Relaxed surfaces of La9C56 (C2/m)

Miller indices refer to the conventional cell with roughly a = 9.9 Å, b = 4.3 Å, c = 34.9 Å, beta = 104.5°. A slab's termination, or an adsorbate's site, needn't be the most stable one. Unless it was free, the lattice is the bulk crystal's, which may come from another functional.

A (20-9) slab (224 C and 36 La atoms), relaxed in r2SCAN+rVV10 with the first 100 atoms held:
260
Lattice="4.3147 0 0 -2.1573 49.1229 0 0 0 29.1091" pbc="T T F"
C -0.719 32.169 12.169
C 0.719 32.169 12.169
C -0.721 37.628 12.323
C 0.721 37.628 12.323
La 0 45.528 12.299
C -0.715 42.812 12.353
C 0.715 42.812 12.353
C -0.72 48.2 12.471
C 0.72 48.2 12.471
La 2.157 1.768 12.57
C 1.44 4.493 12.602
C 2.874 4.493 12.602
La 2.157 7.209 12.638
C 1.439 9.907 12.733
C 2.876 9.907 12.733
La 2.157 12.613 12.816
C 1.44 15.328 12.869
C 2.875 15.328 12.869
La 2.157 18.035 12.934
C 1.44 20.741 12.999
C 2.875 20.741 12.999
La 2.157 23.457 13.052
C 1.439 26.163 13.135
C 2.876 26.163 13.135
La 2.157 28.861 13.23
C 1.44 31.576 13.266
C 2.874 31.576 13.266
La 2.157 34.301 13.298
C -1.438 36.992 13.397
C 1.438 36.992 13.397
C -1.442 42.381 13.514
C 1.442 42.381 13.514
C -1.437 47.564 13.545
C 1.437 47.564 13.545
La 2.157 39.665 13.568
C 0.719 3.9 13.699
C 3.595 3.9 13.699
C 0.72 9.293 13.818
C 3.595 9.293 13.818
C 0.719 14.726 13.961
C 3.595 14.726 13.961
C -0.72 20.138 14.09
C 0.72 20.138 14.09
C -0.72 25.551 14.222
C 0.72 25.551 14.222
C -0.72 30.982 14.361
C 0.72 30.982 14.361
C -0.72 36.381 14.485
C 0.72 36.381 14.485
C -0.721 41.822 14.625
C 0.721 41.822 14.625
C -0.721 46.978 14.646
C 0.721 46.978 14.646
C 1.437 3.296 14.785
C 2.877 3.296 14.785
C 1.438 8.694 14.909
C 2.877 8.694 14.909
C 1.438 14.125 15.048
C 2.877 14.125 15.048
C 1.437 19.539 15.18
C 2.877 19.539 15.18
C 1.438 24.95 15.309
C 2.877 24.95 15.309
C 1.437 30.383 15.452
C 2.877 30.383 15.452
C -1.438 35.776 15.571
C 1.438 35.776 15.571
La 0 0.012 15.702
C -1.437 41.235 15.725
C 1.437 41.235 15.725
C -1.442 46.418 15.756
C 1.442 46.418 15.756
C 0.72 2.685 15.873
C 3.595 2.685 15.873
La 0 5.375 15.973
C 0.717 8.1 16.004
C 3.598 8.1 16.004
La 0 10.816 16.04
C 0.718 13.514 16.135
C 3.596 13.514 16.135
La 0 16.22 16.218
C -0.718 18.935 16.271
C 0.718 18.935 16.271
La 0 21.642 16.336
C -0.718 24.348 16.401
C 0.718 24.348 16.401
La 0 27.064 16.454
C -0.718 29.77 16.537
C 0.718 29.77 16.537
La 0 32.468 16.632
C -0.717 35.183 16.668
C 0.717 35.183 16.668
La 0 37.908 16.7
C -0.72 40.599 16.799
C 0.72 40.599 16.799
C 1.437 2.048 16.947
C 2.878 2.048 16.947
C -0.715 45.988 16.917
C 0.715 45.988 16.917
La 0 43.272 16.971
La 0 37.988 7.896
La 2.157 42.784 8.274
C -0.701 40.794 8.526
C 0.701 40.794 8.526
La 2.157 48.223 8.483
La 0 4.525 8.583
La 0 9.967 8.734
La 0 15.384 8.861
C -0.706 46.241 8.904
C 0.706 46.241 8.904
C 1.454 2.553 9.008
C 2.861 2.553 9.008
La 0 20.796 8.985
C -0.69 35.975 8.999
C 0.69 35.975 8.999
La 0 26.213 9.132
C 1.455 7.987 9.181
C 2.86 7.987 9.181
La 0 31.58 9.216
C 1.455 13.406 9.299
C 2.86 13.406 9.299
C 1.455 18.82 9.431
C 2.86 18.82 9.431
C -1.433 39.892 9.391
C 1.433 39.892 9.391
C 1.455 24.234 9.565
C 2.86 24.234 9.565
C 1.454 29.62 9.65
C 2.86 29.62 9.65
C -1.434 45.2 9.576
C 1.434 45.2 9.576
C 0.722 1.531 9.708
C 3.592 1.531 9.708
C -1.438 34.975 9.688
C 1.438 34.975 9.688
C 0.722 6.942 9.852
C 3.593 6.942 9.852
C 0.722 12.374 9.989
C 3.593 12.374 9.989
C -0.722 17.788 10.122
C 0.722 17.788 10.122
C -0.73 44.108 10.23
C 0.73 44.108 10.23
C -0.722 23.198 10.251
C 0.722 23.198 10.251
C 1.43 0.464 10.397
C 2.885 0.464 10.397
C -0.722 28.614 10.374
C 0.722 28.614 10.374
C -0.715 39.109 10.359
C 0.715 39.109 10.359
C 1.43 5.859 10.514
C 2.885 5.859 10.514
C -0.718 34 10.459
C 0.718 34 10.459
C 1.429 11.296 10.659
C 2.885 11.296 10.659
C 1.429 16.708 10.789
C 2.886 16.708 10.789
C 1.429 22.117 10.917
C 2.886 22.117 10.917
C 1.429 27.549 11.062
C 2.885 27.549 11.062
C -1.43 32.934 11.16
C 1.43 32.934 11.16
C -1.442 38.307 11.304
C 1.442 38.307 11.304
C -1.44 43.379 11.261
C 1.44 43.379 11.261
C -1.439 48.812 11.387
C 1.439 48.812 11.387
C 0.716 5.096 11.517
C 3.598 5.096 11.517
C 0.716 10.522 11.654
C 3.598 10.522 11.654
C 0.716 15.94 11.788
C 3.599 15.94 11.788
C -0.716 21.35 11.917
C 0.716 21.35 11.917
C -0.716 26.779 12.058
C 0.716 26.779 12.058
C 1.441 7.495 17.088
C 2.873 7.495 17.088
C 1.441 12.896 17.212
C 2.874 12.896 17.212
C 1.441 18.326 17.352
C 2.873 18.326 17.352
C 1.441 23.737 17.482
C 2.873 23.737 17.482
C 1.44 29.15 17.615
C 2.874 29.15 17.615
C -1.441 34.579 17.753
C 1.441 34.579 17.753
C 0.725 1.272 17.937
C 3.59 1.272 17.937
C -1.439 39.985 17.881
C 1.439 39.985 17.881
C -1.439 45.419 18.01
C 1.439 45.419 18.01
C 0.729 6.73 18.09
C 3.586 6.73 18.09
C 0.728 12.121 18.206
C 3.587 12.121 18.206
C -0.728 17.557 18.352
C 0.728 17.557 18.352
C -0.728 22.97 18.481
C 0.728 22.97 18.481
C -0.727 28.374 18.606
C 0.727 28.374 18.606
C 1.442 0.246 18.677
C 2.872 0.246 18.677
C 1.436 5.64 18.745
C 2.879 5.64 18.745
C -0.728 33.815 18.754
C 0.728 33.815 18.754
C 1.436 11.048 18.882
C 2.879 11.048 18.882
C -0.727 39.207 18.869
C 0.727 39.207 18.869
C 1.436 16.472 19.012
C 2.879 16.472 19.012
C 1.436 21.89 19.149
C 2.879 21.89 19.149
C -0.726 44.704 19.05
C 0.726 44.704 19.05
C 1.434 27.295 19.277
C 2.88 27.295 19.277
C 0.703 4.6 19.424
C 3.612 4.6 19.424
C -1.435 32.728 19.412
C 1.435 32.728 19.412
C -1.464 48.454 19.475
C 1.464 48.454 19.475
C 0.703 10.021 19.581
C 3.612 10.021 19.581
C -1.435 38.137 19.552
C 1.435 38.137 19.552
C 0.703 15.433 19.691
C 3.612 15.433 19.691
C -1.437 43.632 19.726
C 1.437 43.632 19.726
C -0.703 20.856 19.836
C 0.703 20.856 19.836
La 2.157 2.625 19.897
La 2.157 8.045 20.019
C -0.703 26.265 19.966
C 0.703 26.265 19.966
La 2.157 13.454 20.133
C -0.703 31.685 20.082
C 0.703 31.685 20.082
La 2.157 18.878 20.279
C -0.703 37.116 20.255
C 0.703 37.116 20.255
C -0.701 42.533 20.295
C 0.701 42.533 20.295
La 2.157 24.293 20.414
La 2.157 29.707 20.526
La 2.157 46.467 20.567
La 2.157 35.143 20.679
La 2.157 40.56 20.762

A (20-1) slab (168 C and 27 La atoms), relaxed in r2SCAN+rVV10 with the first 81 atoms held:
195
Lattice="4.3147 0 0 2.1573 33.9349 0 0 0 30.2555" pbc="T T F"
C 1.436 15.149 12.267
C 2.879 15.149 12.267
La 4.315 30.217 12.385
C 3.594 13.916 12.454
C 5.035 13.916 12.454
C 1.438 12.674 12.586
C 2.877 12.674 12.586
C 3.595 11.437 12.745
C 5.035 11.437 12.745
C 1.438 10.204 12.909
C 2.877 10.204 12.909
La 2.157 26.558 12.869
C 0.717 8.971 13.088
C 3.598 8.971 13.088
C 1.438 7.737 13.266
C 2.877 7.737 13.266
C 0.72 6.505 13.437
C 3.595 6.505 13.437
La 4.315 22.788 13.39
C 1.439 5.268 13.593
C 2.876 5.268 13.593
C 0.72 4.031 13.752
C 3.595 4.031 13.752
C 1.438 2.799 13.919
C 2.877 2.799 13.919
La 2.157 19.227 13.851
C 0.718 1.564 14.089
C 3.597 1.564 14.089
C 1.437 0.329 14.256
C 2.877 0.329 14.256
C 2.877 33.031 14.427
C 5.752 33.031 14.427
C 3.597 31.796 14.594
C 5.032 31.796 14.594
La 2.157 14.133 14.832
C 2.877 30.561 14.764
C 5.753 30.561 14.764
C 3.595 29.329 14.931
C 5.034 29.329 14.931
C 2.876 28.092 15.09
C 5.754 28.092 15.09
C 3.595 26.856 15.246
C 5.035 26.856 15.246
La 4.315 10.573 15.293
C 2.877 25.623 15.417
C 5.752 25.623 15.417
C 3.598 24.39 15.595
C 5.032 24.39 15.595
La 2.157 6.803 15.814
C 2.877 23.156 15.774
C 5.753 23.156 15.774
C 3.595 21.923 15.938
C 5.035 21.923 15.938
C 1.438 20.686 16.098
C 2.877 20.686 16.098
C 3.594 19.444 16.229
C 5.035 19.444 16.229
La 4.315 3.143 16.299
C 1.436 18.211 16.416
C 2.879 18.211 16.416
C 3.6 16.987 16.63
C 5.03 16.987 16.63
La 4.315 33.36 16.804
C 1.442 15.799 16.978
C 2.873 15.799 16.978
C 3.593 14.574 17.192
C 5.036 14.574 17.192
La 2.157 29.642 17.31
C 1.437 13.341 17.379
C 2.878 13.341 17.379
C 3.595 12.1 17.511
C 5.034 12.1 17.511
C 1.437 10.862 17.67
C 2.877 10.862 17.67
C 0.719 9.63 17.834
C 3.595 9.63 17.834
La 4.315 25.983 17.794
C 1.44 8.396 18.013
C 2.874 8.396 18.013
C 0.72 7.163 18.191
C 3.595 7.163 18.191
C 1.437 9.636 8.048
C 2.878 9.636 8.048
C 0.728 10.89 8.097
C 3.587 10.89 8.097
La 4.315 27.023 8.097
C 0.72 8.386 8.218
C 3.595 8.386 8.218
C 1.436 7.149 8.364
C 2.878 7.149 8.364
C 1.444 12.12 8.383
C 2.871 12.12 8.383
C 0.719 5.913 8.526
C 3.596 5.913 8.526
La 2.157 23.441 8.519
C 1.438 4.679 8.717
C 2.876 4.679 8.717
C 0.721 3.446 8.896
C 3.593 3.446 8.896
C 1.44 2.217 9.073
C 2.875 2.217 9.073
La 4.315 19.809 9.057
C 0.717 0.979 9.252
C 3.598 0.979 9.252
C 3.593 33.683 9.423
C 5.036 33.683 9.423
C 2.874 32.451 9.588
C 5.755 32.451 9.588
La 4.315 13.781 9.685
C 3.597 31.215 9.774
C 5.032 31.215 9.774
C 2.876 29.987 9.927
C 5.754 29.987 9.927
C 3.592 28.745 10.104
C 5.037 28.745 10.104
C 2.879 27.505 10.325
C 5.75 27.505 10.325
La 2.157 10.699 10.456
C 3.592 26.26 10.507
C 5.038 26.26 10.507
C 2.875 25.011 10.643
C 5.754 25.011 10.643
La 4.315 7.337 10.838
C 3.595 23.77 10.818
C 5.035 23.77 10.818
C 1.439 22.531 10.976
C 2.876 22.531 10.976
C 3.593 21.287 11.148
C 5.036 21.287 11.148
La 2.157 3.754 11.336
C 1.435 20.041 11.307
C 2.88 20.041 11.307
C 3.592 18.797 11.492
C 5.037 18.797 11.492
C 1.441 17.567 11.724
C 2.873 17.567 11.724
La 4.315 0.039 11.859
C 3.6 16.37 12.033
C 5.029 16.37 12.033
La 2.157 22.224 18.333
C 1.437 5.932 18.373
C 2.877 5.932 18.373
C 0.719 4.699 18.529
C 3.596 4.699 18.529
C 1.439 3.466 18.71
C 2.876 3.466 18.71
La 4.315 18.748 18.788
C 0.719 2.236 18.872
C 3.595 2.236 18.872
C 1.439 1.003 19.037
C 2.876 1.003 19.037
C 2.875 33.707 19.207
C 5.754 33.707 19.207
C 3.595 32.477 19.371
C 5.034 32.477 19.371
C 2.875 31.244 19.526
C 5.755 31.244 19.526
C 3.594 30.007 19.67
C 5.036 30.007 19.67
La 4.315 13.4 19.763
C 2.878 28.776 19.855
C 5.752 28.776 19.855
C 3.594 27.544 20.053
C 5.035 27.544 20.053
La 2.157 9.931 20.249
C 2.875 26.319 20.24
C 5.755 26.319 20.24
C 3.598 25.103 20.402
C 5.031 25.103 20.402
C 2.875 23.879 20.563
C 5.755 23.879 20.563
La 4.315 6.151 20.66
C 3.594 22.663 20.755
C 5.035 22.663 20.755
C 1.44 21.449 20.937
C 2.875 21.449 20.937
C 3.6 20.226 21.101
C 5.03 20.226 21.101
La 2.157 2.534 21.163
C 1.438 19.006 21.259
C 2.876 19.006 21.259
C 3.597 17.795 21.471
C 5.032 17.795 21.471
C 1.461 11.872 21.6
C 2.853 11.872 21.6
C 1.442 16.589 21.718
C 2.873 16.589 21.718
La 2.157 32.774 21.661
C 3.595 15.4 22.003
C 5.034 15.4 22.003
La 4.315 29.243 22.088
C 3.592 12.935 22.201
C 5.038 12.935 22.201
C 1.442 14.183 22.217
C 2.873 14.183 22.217

A (2 0 -11) slab (224 C and 36 La atoms), relaxed in r2SCAN+rVV10 with the first 96 atoms held:
260
Lattice="4.3147 0 0 -2.1573 56.7463 0 0 0 27.3077" pbc="T T F"
C 0.72 1.542 11.521
C 3.595 1.542 11.521
C 1.442 11.66 11.579
C 2.873 11.66 11.579
La 0 45.286 11.648
C -0.719 21.959 11.69
C 0.719 21.959 11.69
C 1.438 32.272 11.804
C 2.877 32.272 11.804
C -0.718 42.584 11.921
C 0.718 42.584 11.921
C -1.438 52.914 12.045
C 1.438 52.914 12.045
C 1.437 6.511 12.17
C 2.878 6.511 12.17
C 0.721 16.521 12.192
C 3.594 16.521 12.192
La 0 39.889 12.181
C 1.438 26.864 12.317
C 2.877 26.864 12.317
C -0.718 37.194 12.441
C 0.718 37.194 12.441
C -1.438 47.506 12.558
C 1.438 47.506 12.558
C 1.438 1.072 12.672
C 2.877 1.072 12.672
La 0 34.492 12.714
C 0.715 11.372 12.783
C 3.6 11.372 12.783
C 1.437 21.49 12.842
C 2.877 21.49 12.842
C -0.718 31.795 12.956
C 0.718 31.795 12.956
C -1.437 42.116 13.076
C 1.437 42.116 13.076
La 0 8.682 13.163
La 0 29.106 13.185
C -0.72 52.45 13.2
C 0.72 52.45 13.2
C 0.72 6.008 13.313
C 3.595 6.008 13.313
C 1.436 16.071 13.355
C 2.879 16.071 13.355
La 0 3.324 13.537
C -0.717 26.405 13.476
C 0.717 26.405 13.476
C 1.438 36.728 13.597
C 2.877 36.728 13.597
C -0.719 47.039 13.71
C 0.719 47.039 13.71
C 0.717 0.615 13.832
C 3.598 0.615 13.832
La 0 23.696 13.771
C 1.436 10.95 13.953
C 2.879 10.95 13.953
C -0.72 21.013 13.995
C 0.72 21.013 13.995
La 0 18.339 14.145
C 1.437 31.317 14.107
C 2.877 31.317 14.107
La 2.157 54.661 14.122
C -0.72 41.651 14.231
C 0.72 41.651 14.231
C -1.439 51.972 14.351
C 1.439 51.972 14.351
C 1.437 5.531 14.466
C 2.877 5.531 14.466
C 0.715 15.649 14.524
C 3.6 15.649 14.524
C 1.438 25.948 14.636
C 2.877 25.948 14.636
La 2.157 49.275 14.594
C -0.72 36.261 14.749
C 0.72 36.261 14.749
C -1.44 46.573 14.867
C 1.44 46.573 14.867
C 1.438 0.157 14.991
C 2.877 0.157 14.991
C 0.721 10.499 15.115
C 3.594 10.499 15.115
C 1.437 20.51 15.137
C 2.878 20.51 15.137
La 2.157 43.878 15.126
C -0.72 30.853 15.262
C 0.72 30.853 15.262
C -1.44 41.183 15.386
C 1.44 41.183 15.386
C -0.72 51.495 15.504
C 0.72 51.495 15.504
C 0.719 5.061 15.617
C 3.595 5.061 15.617
C 1.442 15.361 15.728
C 2.873 15.361 15.728
La 2.157 38.481 15.659
C -0.72 25.478 15.787
C 0.72 25.478 15.787
La 0.009 15.475 7.114
La 0.252 46.19 7.252
C -1.499 48.06 7.783
C 1.464 48.222 7.796
La 0.132 10.56 7.866
La 2.152 42.215 7.919
La 2.985 6.27 8.191
La 2.854 26.614 8.172
C 0.696 13.432 8.409
C 3.62 13.42 8.4
La 2.179 36.667 8.537
La 1.486 0.78 8.611
C 1.456 16.901 8.586
C 2.86 16.899 8.585
C -0.7 40.293 8.662
C 0.698 40.293 8.666
C 2.82 4.05 8.807
C 1.447 4.193 8.849
C -1.435 44.744 8.902
C 1.464 44.736 8.942
C 1.446 24.538 8.993
C 2.828 24.461 9.009
C 0.745 28.59 9.003
C -0.699 34.713 9.021
C 0.695 34.721 9.019
C -0.728 48.422 8.965
C 0.708 48.476 8.98
C 0.701 8.64 9.147
C 3.622 8.74 9.215
C 1.43 12.472 9.213
C 2.891 12.453 9.198
C -0.647 28.901 9.161
C -1.438 39.316 9.425
C 1.437 39.315 9.427
C -0.668 55.386 9.354
C 0.713 55.476 9.353
La 1.825 30.645 9.517
C 3.584 3.144 9.608
C 0.699 3.251 9.654
C -0.722 43.725 9.683
C 0.74 43.722 9.7
C 0.724 17.187 9.807
C 3.592 17.188 9.807
C -0.734 23.541 9.773
C 0.713 23.58 9.764
C 1.439 33.733 9.776
C 2.875 33.718 9.769
C 1.444 7.894 10.112
C 1.46 28.037 10.133
C -1.423 54.467 10.114
C 1.449 54.513 10.11
C 2.877 7.978 10.169
La 2.166 14.776 10.174
C 2.914 28.206 10.23
C -0.727 38.321 10.213
C 0.727 38.316 10.21
C -1.448 48.349 10.214
C 1.433 48.353 10.225
C 0.714 11.999 10.393
C 3.603 11.991 10.388
C 1.431 2.429 10.614
C 2.87 2.356 10.576
C 1.431 22.723 10.672
C 2.871 22.706 10.677
C -0.725 32.85 10.683
C 0.721 32.885 10.705
La 2.162 19.737 10.84
C -1.436 43.058 10.763
C 1.445 43.051 10.769
C -0.712 53.639 11.021
C 0.726 53.66 11.019
C 0.726 7.102 11.082
C 3.6 7.105 11.081
C 1.428 17.126 11.084
C 2.888 17.127 11.083
C -0.702 27.407 11.215
C 0.737 27.405 11.215
La 0.013 50.644 11.206
C 1.439 37.665 11.289
C 2.875 37.666 11.29
C -0.723 47.993 11.41
C 0.716 47.981 11.41
C 1.441 35.786 15.897
C 2.88 35.774 15.897
C -0.717 46.101 16.017
C 0.718 46.102 16.018
La 2.145 33.123 16.102
C -1.456 56.359 16.092
C 1.421 56.361 16.093
C 1.428 9.897 16.225
C 2.888 9.896 16.225
C -0.715 19.917 16.226
C 0.724 19.921 16.226
C 1.431 30.109 16.29
C 2.869 30.13 16.288
La 2.163 7.285 16.468
C -0.721 40.708 16.544
C 0.713 40.716 16.539
C 1.444 4.316 16.631
C 2.884 4.299 16.637
C -1.432 50.916 16.625
C 1.436 50.881 16.602
C 1.438 24.636 16.729
C 2.878 24.59 16.673
C 0.714 15.024 16.915
C 3.603 15.032 16.921
La 2.167 12.248 17.136
C 2.877 19.05 17.144
C -0.709 35.417 17.093
C 0.724 35.414 17.083
C -1.43 45.446 17.095
C 1.431 45.451 17.097
C -0.758 55.557 17.075
C 1.443 19.133 17.198
C -0.735 29.302 17.196
C 0.707 29.258 17.198
C 0.697 55.726 17.172
C 3.602 3.443 17.545
C 0.735 3.481 17.536
C 0.725 9.835 17.501
C 3.592 9.835 17.502
C -0.718 50.048 17.538
C 0.719 50.032 17.531
C -0.715 23.795 17.631
C -1.435 40.042 17.624
C 1.417 40.045 17.608
C 0.715 23.804 17.684
La 0.336 53.119 17.793
C -0.719 44.451 17.882
C 0.721 44.451 17.881
C 1.443 28.295 17.953
C 2.824 28.383 17.955
C 1.43 14.552 18.095
C 2.892 14.573 18.112
C -0.694 18.295 18.103
C -1.511 54.862 18.144
C 0.7 18.399 18.173
C 2.87 2.483 18.315
C 1.488 2.562 18.3
C 1.449 35.289 18.328
C 2.886 35.344 18.343
C 1.463 49.045 18.288
C -1.458 49.052 18.286
C 1.413 55.173 18.302
C 2.835 22.911 18.447
C -0.723 39.021 18.405
C 0.694 39.029 18.365
C 1.458 22.84 18.473
C -1.458 43.473 18.644
C 1.459 43.473 18.641
C 1.457 10.123 18.722
C 2.861 10.124 18.723
La 2.79 26.236 18.685
La -0.02 47.099 18.771
C 0.696 13.593 18.901
C 3.62 13.606 18.911
La 1.461 0.406 19.129
La 2.912 20.719 19.156
La 0.148 16.468 19.444
La 0.005 41.551 19.388
C 0.693 35.542 19.512
C -0.658 35.705 19.525
La 1.905 37.575 20.054
La 0.011 11.55 20.194
